Relaxed structures from a DFT study of an O vacancy holding one H in amorphous In-Ga-Zn oxide (In:Ga:Zn = 4:1:1)

They can include metastable forms and reference structures, such as a clean host or a free molecule. Learned potentials proposed many of the starting structures, and made any amorphous part.

A periodic cell (Ga12HIn48O101Zn12, charge +1), relaxed in r2SCAN:
174
Lattice="13.1555 0 0 0 13.1555 0 0 0 13.1555" pbc="T T T"
O 4.943 6.573 0.027
O 3.735 9.429 0.088
O 5.158 3.327 0.17
O 1.084 0.545 0.277
O 9.726 10.978 0.442
In 8.88 3.668 0.474
In 7.061 6.955 0.565
O 2.434 5.598 0.745
Ga 11.518 1.446 0.821
In 6.164 1.568 0.759
In 3.061 7.634 0.757
In 3.109 0.615 0.936
O 9.7 1.727 0.947
O 12.094 5.134 1.109
In 10.5 6.571 1.139
O 0.912 8.066 1.128
O 2.593 11.705 1.074
O 11.634 12.797 1.134
In 4.457 4.822 1.319
O 5.584 10.992 1.346
O 7.638 0.1 1.495
O 8.851 7.927 1.53
In 0.436 11.96 1.489
O 7.446 2.996 1.871
In 0.614 6.075 1.945
O 9.724 4.692 2.135
O 6.393 5.78 2.123
O 2.653 2.175 2.246
In 3.829 10.347 2.236
O 4.946 0.598 2.312
O 12.027 2.381 2.355
In 10.397 11.441 2.369
O 12.268 10.625 2.65
Ga 11.597 4.163 2.66
O 3.735 8.249 2.688
In 8.698 1.455 2.846
In 6.454 12.094 2.832
O 11.81 7.206 2.855
In 13.153 8.843 3.145
In 0.837 2.242 3.247
O 0.524 0.031 3.323
O 0.555 4.385 3.259
In 7.812 4.746 3.289
O 3.947 5.243 3.308
O 1.872 10.189 3.345
O 8.518 10.878 3.264
O 6.418 8.715 3.446
In 8.471 8.684 3.468
In 5.222 6.996 3.561
O 10.171 0.007 3.727
In 3.916 1.703 3.839
O 1.452 7.01 3.781
O 7.396 0.311 4.246
O 8.708 6.516 4.237
O 5.106 11.033 4.157
O 8.452 3.01 4.436
O 5.456 2.872 4.511
O 11.164 4.61 4.457
In 2.196 5.086 4.51
In 10.803 6.799 4.652
In 2.596 8.633 4.712
O 10.174 8.834 4.735
In 1.557 11.883 4.656
In 11.913 0.347 4.81
O 6.339 5.6 4.823
Zn 8.772 12.156 4.773
O 3.127 0.125 4.954
O 2.393 2.877 4.969
O 12.972 2.088 5.128
Ga 5.944 9.569 5.195
O 0.081 8.809 5.324
O 4.669 8.152 5.436
In 6.986 1.9 5.645
Zn 9.519 4.054 5.615
Ga 5.162 4.358 5.558
O 7.49 8.557 5.801
O 2.808 10.572 5.827
O 12.939 11.916 5.794
Ga 7.434 6.678 5.921
In 12.462 3.937 6.072
In 4.44 12.117 6.06
O 3.767 5.39 6.152
O 1.018 5.224 6.314
O 8.847 11.362 6.467
Ga 1.856 2.071 6.576
O 11.536 6.419 6.602
O 2.413 7.816 6.642
In 9.3 9.267 6.578
Zn 12.649 10.14 6.581
O 8.474 5.366 6.701
In 0.381 7.226 6.691
O 5.956 10.821 6.733
O 5.625 0.607 6.824
O 11.084 0.423 6.854
O 6.083 3.564 6.993
O 8.257 1.219 7.131
O 10.656 3.651 7.124
Ga 4.211 7.156 7.065
O 1.53 0.448 7.406
O 6.142 6.717 7.462
O 0.488 2.969 7.561
Ga 2.54 10.291 7.61
Zn 10.463 11.824 7.586
In 7.383 12.504 7.593
Zn 12.861 13.147 7.594
Zn 9.985 1.902 7.705
O 3.221 2.808 7.714
O 11.018 9.9 7.665
In 2.502 4.777 7.932
In 10.093 5.72 8.066
O 0.802 10.279 8.094
O 3.538 11.857 8.144
O 9.046 7.866 8.158
In 5.128 2.069 8.291
In 6.936 4.806 8.491
O 3.673 9.159 8.556
O 3.602 6.394 8.741
O 0.543 7.226 8.767
Zn 7.189 7.816 8.905
In 5.041 10.684 9.133
O 9.078 11.941 9.129
O 11.958 12.351 9.189
In 2.452 0.235 9.296
O 8.823 4.651 9.301
Ga 0.327 3.052 9.368
O 6.442 12.269 9.425
In 10.556 8.717 9.499
O 6.735 9.555 9.504
In 2.305 7.921 9.636
O 9.859 1.606 9.672
O 6.336 3.062 9.716
O 1.377 4.571 9.734
O 10.845 6.656 9.819
O 11.974 3.929 9.925
O 4.191 1.18 9.961
In 0.177 10.836 10.014
Ga 10.383 13.02 9.969
In 12.732 5.915 10.084
O 0.838 1.5 10.171
O 6.802 6.265 10.18
Ga 7.914 10.835 10.211
Zn 7.952 2.304 10.541
O 12.01 9.486 10.728
O 1.683 12.085 10.695
O 9.207 9.613 10.785
Zn 10.848 2.798 10.989
Zn 8.664 5.374 11.029
In 4.926 6.384 10.973
H 3.77 7.761 11.036
O 3.877 4.644 11.063
O 1.586 9.277 11.07
O 4.528 11.172 11.214
Zn 5.706 12.991 11.17
In 4.219 2.642 11.529
O 9.143 3.429 11.649
O 0.73 6.575 11.677
O 10.383 12.814 11.748
In 1.965 4.888 11.887
O 7.303 11.47 11.868
O 7.227 1.115 11.979
Ga 0.736 1.651 12.039
In 2.573 10.859 12.145
O 2.14 2.859 12.256
O 12.125 2.14 12.373
In 13.055 8.586 12.402
O 4.561 0.774 12.609
O 7.13 8.646 12.606
In 5.753 10.169 12.632
Zn 11.469 11.506 12.635
In 9.224 9.116 12.804
In 8.605 12.831 12.843
O 8.64 5.79 12.9
O 11.06 8.022 12.928
O 0.063 10.745 12.883

A periodic cell (Ga12HIn48O101Zn12, charge +1), relaxed in HSE06:
174
Lattice="13.1555 0 0 0 13.1555 0 0 0 13.1555" pbc="T T T"
O 3.763 9.424 0.076
O 1.107 0.508 0.246
O 5.085 3.306 0.207
In 8.878 3.681 0.472
O 9.705 10.979 0.466
In 7.066 6.958 0.552
O 2.448 5.631 0.737
In 3.066 7.649 0.744
Ga 11.494 1.453 0.832
In 6.14 1.581 0.763
In 3.103 0.559 0.973
O 9.694 1.762 0.989
O 12.113 5.18 1.142
O 0.92 8.069 1.129
O 2.574 11.659 1.078
O 11.624 12.807 1.146
In 10.527 6.601 1.169
In 4.468 4.86 1.31
O 5.572 11.003 1.355
O 7.619 0.115 1.492
O 8.862 7.919 1.532
In 0.419 11.96 1.467
O 7.436 3.012 1.848
In 0.645 6.087 1.964
O 9.731 4.711 2.113
O 6.395 5.8 2.113
In 3.836 10.329 2.243
O 4.941 0.601 2.315
O 2.617 2.098 2.277
O 12.056 2.415 2.318
In 10.407 11.442 2.382
O 12.275 10.613 2.631
Ga 11.603 4.177 2.652
O 3.751 8.245 2.663
In 8.676 1.464 2.845
In 6.431 12.116 2.83
O 11.819 7.236 2.878
In 0.016 8.849 3.16
O 0.517 0.007 3.325
In 0.817 2.235 3.264
O 0.601 4.387 3.253
In 7.819 4.761 3.262
O 3.95 5.25 3.296
O 8.54 10.872 3.265
O 6.432 8.702 3.449
O 1.895 10.168 3.379
In 8.475 8.687 3.458
In 5.222 7.001 3.551
O 10.179 0.007 3.732
O 1.472 7.012 3.792
In 3.895 1.687 3.851
O 5.113 11.024 4.147
O 7.392 0.317 4.23
O 8.716 6.508 4.225
O 8.431 3.024 4.415
O 11.18 4.622 4.443
O 5.433 2.844 4.515
In 2.207 5.075 4.51
In 1.568 11.877 4.649
In 10.803 6.804 4.65
In 2.602 8.637 4.741
O 10.151 8.82 4.743
In 11.914 0.323 4.827
O 6.344 5.599 4.798
Zn 8.767 12.16 4.767
O 3.15 0.086 4.938
O 2.371 2.845 4.993
O 12.901 2.095 5.091
Ga 5.949 9.567 5.185
O 0.1 8.803 5.343
O 4.673 8.149 5.417
Ga 5.182 4.349 5.535
In 6.978 1.895 5.639
Zn 9.528 4.059 5.587
O 7.487 8.553 5.798
O 12.965 11.917 5.798
Ga 7.442 6.676 5.894
O 2.803 10.582 5.859
In 12.461 3.92 6.067
O 3.779 5.363 6.134
In 4.451 12.115 6.067
O 1.024 5.197 6.314
O 8.829 11.364 6.467
Ga 1.879 2.091 6.63
O 11.554 6.42 6.577
O 2.441 7.764 6.628
In 9.286 9.279 6.571
Zn 12.665 10.14 6.598
O 8.49 5.378 6.68
In 0.405 7.202 6.676
O 5.96 10.83 6.714
O 5.623 0.619 6.838
O 11.104 0.397 6.868
O 6.098 3.562 6.965
Ga 4.233 7.106 7.021
O 8.274 1.187 7.079
O 10.653 3.647 7.101
O 1.549 0.466 7.446
O 6.152 6.699 7.43
O 0.464 2.943 7.564
Ga 2.534 10.375 7.649
Zn 10.444 11.822 7.593
In 7.376 12.509 7.593
Zn 12.879 13.124 7.619
Zn 9.992 1.887 7.69
O 3.232 2.849 7.738
O 11.008 9.908 7.65
In 2.511 4.811 7.937
In 10.1 5.748 8.034
O 9.04 7.892 8.148
O 0.799 10.329 8.12
O 3.57 11.899 8.159
In 5.131 2.089 8.298
In 6.974 4.796 8.45
O 3.633 9.228 8.599
O 3.635 6.407 8.726
O 0.608 7.197 8.742
Zn 7.18 7.811 8.886
O 9.076 11.94 9.137
In 5.048 10.695 9.152
O 11.962 12.352 9.233
In 2.465 0.243 9.329
O 8.842 4.716 9.287
Ga 0.35 3.057 9.374
O 6.442 12.274 9.416
In 10.555 8.73 9.48
O 6.736 9.56 9.493
O 6.416 3.054 9.631
In 2.323 7.944 9.62
O 9.863 1.599 9.663
O 1.391 4.58 9.718
O 10.906 6.687 9.727
O 4.182 1.229 9.982
O 12.011 3.932 9.956
In 0.173 10.836 10.05
Ga 10.377 13.019 9.982
In 12.75 5.923 10.056
O 0.872 1.517 10.198
O 6.764 6.251 10.15
Ga 7.924 10.82 10.209
Zn 7.947 2.276 10.551
O 12.049 9.424 10.685
O 1.714 12.051 10.683
O 9.225 9.61 10.792
Zn 10.837 2.816 10.973
Zn 8.601 5.357 11.027
In 4.905 6.335 10.953
O 3.849 4.614 11.086
H 3.7 7.675 11.06
O 1.599 9.256 11.103
O 4.549 11.176 11.229
Zn 5.693 13.005 11.167
In 4.098 2.619 11.604
O 9.125 3.42 11.651
O 0.671 6.551 11.695
O 10.326 12.816 11.759
In 1.943 4.921 11.891
O 7.304 11.456 11.858
O 7.194 1.103 11.994
Ga 0.71 1.657 12.062
In 2.601 10.838 12.134
O 2.063 2.908 12.295
O 12.096 2.11 12.373
In 13.048 8.585 12.405
O 4.52 0.77 12.632
O 7.147 8.671 12.643
In 5.767 10.178 12.651
Zn 11.429 11.533 12.658
In 9.233 9.122 12.813
In 8.562 12.81 12.85
O 8.599 5.774 12.892
O 11.055 8.032 12.94
O 0.012 10.75 12.861
O 4.963 6.568 13.153

A periodic cell (Ga12HIn48O101Zn12, charge -1), relaxed in r2SCAN:
174
Lattice="13.1555 0 0 0 13.1555 0 0 0 13.1555" pbc="T T T"
In 3.444 7.318 0.009
O 1.075 0.553 0.166
O 4.907 3.35 0.395
In 8.79 3.701 0.406
In 7.054 6.921 0.398
O 9.569 11.132 0.627
Ga 11.418 1.503 0.81
O 2.385 5.538 0.812
O 2.389 11.422 0.823
In 5.939 1.578 0.881
O 9.596 1.737 0.984
In 2.93 0.368 1.214
O 12.113 5.293 1.222
In 10.478 6.652 1.233
O 11.614 12.887 1.244
O 0.753 8.227 1.273
In 0.345 11.921 1.253
O 5.329 10.936 1.429
O 7.425 0.128 1.585
O 8.816 7.951 1.589
In 3.675 4.184 1.749
O 7.367 3.036 1.81
In 3.555 9.929 1.882
O 6.365 5.894 2.031
In 0.691 6.221 1.996
O 3.818 7.866 2.018
O 9.699 4.704 2.086
O 2.706 2.361 2.275
O 12.037 2.48 2.266
O 4.727 0.472 2.465
O 12.279 10.653 2.524
In 10.366 11.492 2.537
Ga 11.591 4.247 2.663
O 1.307 0.027 2.906
In 8.575 1.496 2.862
In 6.317 12.015 2.892
O 11.783 7.292 2.991
In 0.788 2.229 3.203
In 7.756 4.834 3.161
In 13.148 8.908 3.213
O 0.618 4.399 3.263
In 5.117 6.988 3.366
O 6.265 8.755 3.449
O 2.017 10.068 3.423
O 8.442 10.941 3.387
In 8.349 8.748 3.481
O 3.921 5.069 3.629
O 10.103 0.039 3.861
O 1.574 7.043 3.867
In 3.792 1.593 4.003
O 7.294 0.375 4.208
O 8.716 6.555 4.234
O 8.385 3.125 4.347
O 5.387 2.805 4.368
O 11.183 4.681 4.467
O 5.272 11.137 4.469
In 1.659 11.896 4.593
In 2.08 5.111 4.694
O 6.313 5.652 4.735
O 10.118 8.953 4.732
In 10.784 6.919 4.764
Zn 8.591 12.276 4.935
O 12.808 1.951 4.971
O 2.237 2.777 5.048
In 2.419 8.685 5.046
In 11.7 0.265 5.178
O 3.088 0.164 5.317
Ga 5.102 4.365 5.31
O 4.492 8.027 5.294
Ga 5.802 9.478 5.253
O 12.876 11.75 5.351
Zn 9.515 4.106 5.5
O 0.141 8.768 5.461
In 6.965 1.946 5.588
O 7.474 8.609 5.699
Ga 7.448 6.733 5.789
In 12.505 3.791 5.981
O 2.652 10.613 6.032
O 0.82 5.194 6.324
O 3.791 5.265 6.334
In 4.549 12.067 6.255
In 9.221 9.456 6.546
Ga 1.875 1.847 6.643
Zn 12.669 10.245 6.617
O 8.636 1.251 6.658
O 8.488 5.449 6.668
O 8.745 11.521 6.657
O 6.111 3.531 6.769
O 11.406 6.631 6.769
O 5.785 0.57 6.867
In 0.345 7.147 6.895
O 2.436 7.69 6.898
O 10.682 3.693 7.021
Ga 4.233 7.08 7.015
O 5.528 10.309 6.965
O 11.261 0.373 7.207
O 6.138 6.812 7.338
O 1.418 0.286 7.557
O 0.358 2.72 7.551
Zn 10.082 1.976 7.693
O 10.984 9.982 7.674
O 3.24 2.472 7.775
Zn 10.46 11.837 7.806
Ga 2.413 10.559 7.874
In 7.622 13.097 7.967
In 10.108 5.533 8.065
O 8.933 8.081 8.108
In 6.958 4.87 8.193
O 0.651 10.377 8.213
In 3.248 4.537 8.267
O 3.63 11.989 8.251
Zn 12.866 0.406 8.362
In 5.254 2.089 8.378
O 0.596 7.017 8.934
Zn 7.136 7.889 8.86
O 3.852 6.553 8.95
O 3.355 9.417 8.999
O 7.138 1.709 9.116
In 5.115 10.588 9.099
O 5.184 4.148 9.192
O 8.73 4.309 9.159
Ga 0.456 3.297 9.29
O 9.133 12.189 9.299
In 2.54 0.317 9.369
O 6.527 12.132 9.433
In 10.339 8.764 9.484
O 10.273 1.754 9.624
O 11.956 12.312 9.587
O 1.814 4.443 9.725
In 2.3 7.83 9.839
O 6.759 9.498 9.783
O 12.143 4.254 9.885
O 10.321 6.554 9.924
O 7.047 6.245 9.977
O 4.261 1.269 10.137
O 0.747 1.621 10.133
Ga 10.441 0.019 10.185
Zn 8.345 2.546 10.222
In 0.049 10.673 10.235
In 12.347 6.392 10.298
Ga 7.896 10.945 10.278
O 12.141 8.807 10.45
In 5.101 5.822 10.591
O 1.672 12.034 10.577
Zn 8.764 5.486 10.865
O 9.385 9.94 10.897
Zn 11.06 3.054 10.963
Zn 5.73 13.149 11.095
O 4.65 11.358 11.183
H 4 4.335 11.312
O 1.486 9.229 11.263
O 9.284 3.486 11.604
In 3.916 2.558 11.824
In 1.863 5.177 11.805
In 2.739 10.851 11.896
Ga 0.675 1.758 12.031
O 0.221 6.463 12.032
O 7.341 11.573 11.956
O 10.228 13.143 11.955
O 6.966 1.263 12.135
O 1.91 3.116 12.296
O 12.084 2.226 12.4
O 5.261 6.49 12.513
In 12.954 8.592 12.573
In 5.8 10.291 12.649
O 12.799 10.803 12.551
O 7.18 8.778 12.715
Zn 11.149 11.667 12.732
O 4.275 0.745 12.827
O 8.652 5.776 12.826
O 3.869 9.333 12.889
In 9.185 9.261 12.925
In 8.417 13.068 12.938
O 10.94 8.111 12.984

A periodic cell (Ga12HIn48O101Zn12, charge -1), relaxed in HSE06:
174
Lattice="13.1555 0 0 0 13.1555 0 0 0 13.1555" pbc="T T T"
In 3.5 7.309 0.007
O 1.086 0.581 0.208
O 4.865 3.344 0.45
In 8.785 3.699 0.381
In 7.078 6.92 0.389
O 9.589 11.121 0.61
Ga 11.426 1.511 0.829
O 2.391 5.59 0.822
O 2.38 11.423 0.832
In 5.921 1.583 0.887
O 9.611 1.761 1.005
In 2.927 0.363 1.234
O 11.615 12.893 1.243
O 12.108 5.321 1.256
In 10.499 6.689 1.25
O 0.705 8.219 1.27
In 0.343 11.937 1.27
O 5.31 10.921 1.458
O 7.43 0.12 1.584
O 8.84 7.955 1.588
In 3.561 4.148 1.748
O 7.373 3.037 1.787
In 3.535 9.913 1.868
O 6.414 5.927 2.033
In 0.698 6.224 1.998
O 3.846 7.869 2.006
O 9.687 4.711 2.054
O 2.696 2.318 2.316
O 12.06 2.503 2.266
O 4.737 0.479 2.456
In 10.368 11.479 2.515
Ga 11.525 4.24 2.633
O 12.294 10.676 2.575
In 8.559 1.495 2.844
O 1.275 0.019 2.924
In 6.295 12.039 2.888
O 11.766 7.323 3.008
In 7.754 4.821 3.144
In 0.789 2.242 3.245
O 0.741 4.404 3.217
In 0.003 8.903 3.199
In 5.125 6.967 3.35
O 2.036 10.056 3.426
O 8.476 10.914 3.362
O 6.279 8.715 3.473
In 8.345 8.738 3.467
O 3.926 5.055 3.606
O 10.105 0.012 3.844
O 1.572 7.084 3.848
In 3.798 1.572 4.026
O 7.312 0.389 4.202
O 8.713 6.527 4.226
O 8.382 3.117 4.333
O 5.376 2.774 4.425
O 11.185 4.681 4.437
O 5.415 11.143 4.531
In 1.684 11.882 4.577
In 2.109 5.153 4.663
O 6.307 5.625 4.724
O 10.081 8.918 4.747
In 10.766 6.908 4.756
Zn 8.571 12.236 4.903
O 12.742 1.99 4.967
In 11.704 0.267 5.116
O 2.224 2.711 5.059
In 2.42 8.687 5.059
O 3.193 0.035 5.215
Ga 5.116 4.344 5.339
O 4.481 8.014 5.276
Ga 5.808 9.45 5.269
O 12.933 11.813 5.413
Zn 9.512 4.1 5.487
O 0.138 8.762 5.473
In 6.987 1.93 5.606
O 7.458 8.58 5.72
Ga 7.44 6.711 5.764
In 12.494 3.823 5.975
O 2.611 10.593 6.046
O 0.793 5.238 6.214
O 3.795 5.249 6.34
In 4.59 12.051 6.279
In 9.193 9.427 6.542
Zn 12.623 10.219 6.568
O 8.652 11.475 6.632
O 8.639 1.242 6.711
Ga 1.844 1.97 6.722
O 8.495 5.454 6.659
O 11.408 6.597 6.743
O 6.149 3.524 6.783
O 5.792 0.577 6.889
In 0.346 7.132 6.874
O 2.435 7.656 6.877
O 10.682 3.674 7.004
Ga 4.235 7.068 6.99
O 5.441 10.246 6.994
O 11.273 0.242 7.148
O 6.131 6.793 7.319
O 1.471 0.382 7.576
O 0.422 2.891 7.554
O 10.963 9.984 7.639
Zn 10.193 1.904 7.658
O 3.273 2.546 7.781
Zn 10.305 11.807 7.75
Ga 2.374 10.651 7.875
In 10.108 5.523 8.038
Zn 12.956 12.818 8.04
In 7.59 13.125 8.012
O 8.933 8.102 8.126
In 6.961 4.894 8.182
O 0.572 10.761 8.175
In 3.268 4.575 8.307
O 3.621 12.028 8.264
In 5.248 2.11 8.394
Zn 7.13 7.903 8.849
O 0.57 7.1 8.916
O 3.868 6.598 8.955
O 3.226 9.481 9.024
O 8.73 4.337 9.142
In 5.055 10.583 9.117
O 7.096 1.696 9.176
O 5.201 4.185 9.182
Ga 0.502 3.273 9.333
O 9.108 12.185 9.299
In 2.506 0.354 9.426
O 6.503 12.105 9.436
In 10.359 8.764 9.475
O 10.273 1.74 9.603
O 11.948 12.267 9.641
O 1.805 4.52 9.732
O 6.686 9.485 9.788
O 12.178 4.214 9.921
O 10.372 6.546 9.875
In 2.295 7.828 9.863
O 7.057 6.258 9.96
O 4.247 1.295 10.148
Zn 8.405 2.575 10.135
Ga 10.453 0.008 10.159
O 0.938 1.709 10.257
In 12.378 6.33 10.261
In 0.048 10.688 10.307
Ga 7.851 10.914 10.275
O 12.139 8.859 10.444
In 5.123 5.844 10.58
O 1.683 12.021 10.597
Zn 8.777 5.496 10.848
O 9.328 9.885 10.864
Zn 11.073 3.016 10.977
Zn 5.701 0.007 11.083
O 4.642 11.348 11.209
H 4.06 4.314 11.287
O 1.474 9.23 11.284
O 9.293 3.48 11.591
In 1.893 5.241 11.806
In 3.909 2.576 11.851
In 2.736 10.844 11.911
O 10.187 13.145 11.928
O 0.206 6.471 12.002
O 7.343 11.538 11.964
Ga 0.727 1.84 12.115
O 6.922 1.221 12.177
O 12.106 2.223 12.425
O 1.946 3.213 12.404
O 5.296 6.503 12.492
In 12.936 8.581 12.563
O 12.792 10.804 12.589
In 5.794 10.298 12.677
Zn 11.155 11.712 12.727
O 4.235 0.767 12.841
O 8.635 5.761 12.801
O 7.175 8.795 12.769
O 3.865 9.331 12.894
In 9.18 9.271 12.909
In 8.391 13.052 12.923
O 10.926 8.117 12.972

A periodic cell (Ga12HIn48O101Zn12, charge +1), relaxed in r2SCAN:
174
Lattice="13.1555 0 0 0 13.1555 0 0 0 13.1555" pbc="T T T"
O 1.19 0.399 0.143
O 4.904 6.641 0.118
O 5.164 3.296 0.184
O 9.767 11 0.409
In 8.882 3.657 0.468
In 7.046 6.985 0.566
In 6.193 1.554 0.74
Ga 11.539 1.436 0.821
O 2.409 5.561 0.766
In 3.16 0.583 0.888
O 9.714 1.695 0.921
In 3.021 7.592 0.922
O 12.046 5.096 1.092
In 10.473 6.558 1.13
O 0.899 8.065 1.136
O 2.666 11.619 1.056
O 11.694 12.789 1.119
In 4.485 4.826 1.286
O 5.535 10.912 1.353
O 7.657 0.071 1.465
O 8.855 7.942 1.533
In 0.471 11.93 1.536
O 7.46 2.971 1.867
In 0.566 6.043 1.888
O 9.713 4.663 2.142
O 6.427 5.782 2.126
O 2.648 2.105 2.218
O 4.96 0.55 2.285
In 10.407 11.455 2.341
O 12.021 2.358 2.383
In 3.841 10.485 2.453
O 12.253 10.607 2.649
Ga 11.577 4.149 2.666
O 3.777 8.373 2.694
In 8.701 1.445 2.837
In 6.511 12.05 2.795
O 11.795 7.169 2.851
In 13.122 8.816 3.121
O 0.542 4.389 3.239
O 3.946 5.318 3.246
O 8.524 10.875 3.246
O 0.529 0.041 3.332
In 0.855 2.255 3.255
In 7.826 4.743 3.299
O 1.825 10.249 3.343
O 6.431 8.736 3.466
In 8.489 8.671 3.484
In 5.251 7.005 3.557
O 10.175 0.008 3.707
O 1.499 7.032 3.684
In 3.934 1.678 3.809
O 7.405 0.3 4.227
O 8.722 6.523 4.228
O 5.12 11.066 4.155
O 8.458 2.998 4.438
O 5.45 2.867 4.513
O 11.163 4.601 4.465
In 2.205 5.109 4.455
In 10.813 6.794 4.678
In 2.566 8.63 4.675
In 1.532 11.906 4.718
In 11.905 0.39 4.795
O 6.349 5.591 4.827
O 10.181 8.831 4.767
Zn 8.785 12.151 4.768
O 2.4 2.894 4.898
O 3.128 0.127 4.958
O 13.022 2.098 5.178
Ga 5.952 9.558 5.215
O 0.063 8.757 5.29
O 4.659 8.142 5.423
In 6.986 1.889 5.637
Zn 9.522 4.037 5.628
Ga 5.165 4.353 5.571
O 7.49 8.537 5.812
O 2.829 10.552 5.781
O 12.879 11.911 5.772
Ga 7.439 6.66 5.943
In 12.472 3.993 6.085
O 3.753 5.408 6.076
In 4.409 12.104 6.105
O 1.022 5.306 6.249
Ga 1.836 2.071 6.498
Zn 12.588 10.115 6.499
O 8.848 11.353 6.461
O 11.553 6.404 6.633
In 9.281 9.25 6.609
O 8.512 5.369 6.687
O 2.404 7.964 6.669
O 5.965 10.813 6.706
O 11.062 0.441 6.823
O 5.623 0.59 6.812
In 0.381 7.27 6.777
O 6.088 3.572 7.007
O 8.244 1.213 7.138
O 10.671 3.645 7.137
Ga 4.214 7.143 7.051
O 1.492 0.462 7.344
O 6.149 6.708 7.47
Ga 2.547 10.023 7.526
O 3.247 2.779 7.61
O 0.591 3.095 7.556
Zn 10.459 11.818 7.569
In 7.37 12.49 7.584
Zn 12.837 13.14 7.562
Zn 9.974 1.903 7.703
O 11.014 9.88 7.671
In 2.455 4.719 7.87
O 0.791 10.197 7.965
In 10.073 5.702 8.094
O 3.478 11.753 8.109
O 9.02 7.868 8.199
In 5.122 2.056 8.273
In 6.842 4.831 8.557
O 3.594 6.294 8.631
O 3.726 9.07 8.602
O 0.617 7.231 8.837
Zn 7.167 7.814 8.971
O 9.063 11.945 9.126
O 11.938 12.312 9.118
In 2.443 0.199 9.216
In 4.985 10.681 9.171
O 8.756 4.658 9.312
Ga 0.351 3.058 9.371
O 6.402 12.27 9.406
In 10.546 8.716 9.525
O 6.707 9.576 9.521
O 9.88 1.605 9.674
O 6.297 3.036 9.748
O 1.406 4.565 9.76
O 10.873 6.663 9.805
In 2.431 7.781 9.791
O 4.157 1.164 9.922
O 11.98 3.921 9.903
In 0.183 10.742 9.862
Ga 10.398 13.012 9.946
O 0.836 1.484 10.129
In 12.75 5.901 10.099
O 6.743 6.281 10.236
Ga 7.911 10.838 10.2
Zn 7.982 2.34 10.52
O 1.609 12.061 10.577
O 9.177 9.598 10.791
O 11.957 9.579 10.783
Zn 10.887 2.789 11.003
Zn 8.593 5.384 11.045
In 4.803 6.548 10.992
O 1.569 9.278 11.041
O 3.945 4.669 11.13
Zn 5.729 13.028 11.13
O 4.47 11.192 11.249
In 4.266 2.656 11.488
O 9.184 3.449 11.647
O 10.456 12.809 11.723
O 0.667 6.535 11.752
O 7.323 11.529 11.847
In 2.011 4.888 11.885
O 7.282 1.147 11.968
Ga 0.783 1.617 12.006
H 3.7 8.736 12.016
In 2.424 10.956 12.13
O 2.17 2.835 12.231
O 12.181 2.125 12.387
In 13.063 8.573 12.383
O 4.617 0.771 12.57
O 7.134 8.698 12.638
In 5.796 10.25 12.604
Zn 11.545 11.483 12.593
In 9.239 9.13 12.816
In 8.673 12.876 12.813
O 8.621 5.795 12.918
O 11.068 8.024 12.938
O 3.69 9.208 12.878
O 0.152 10.724 12.928
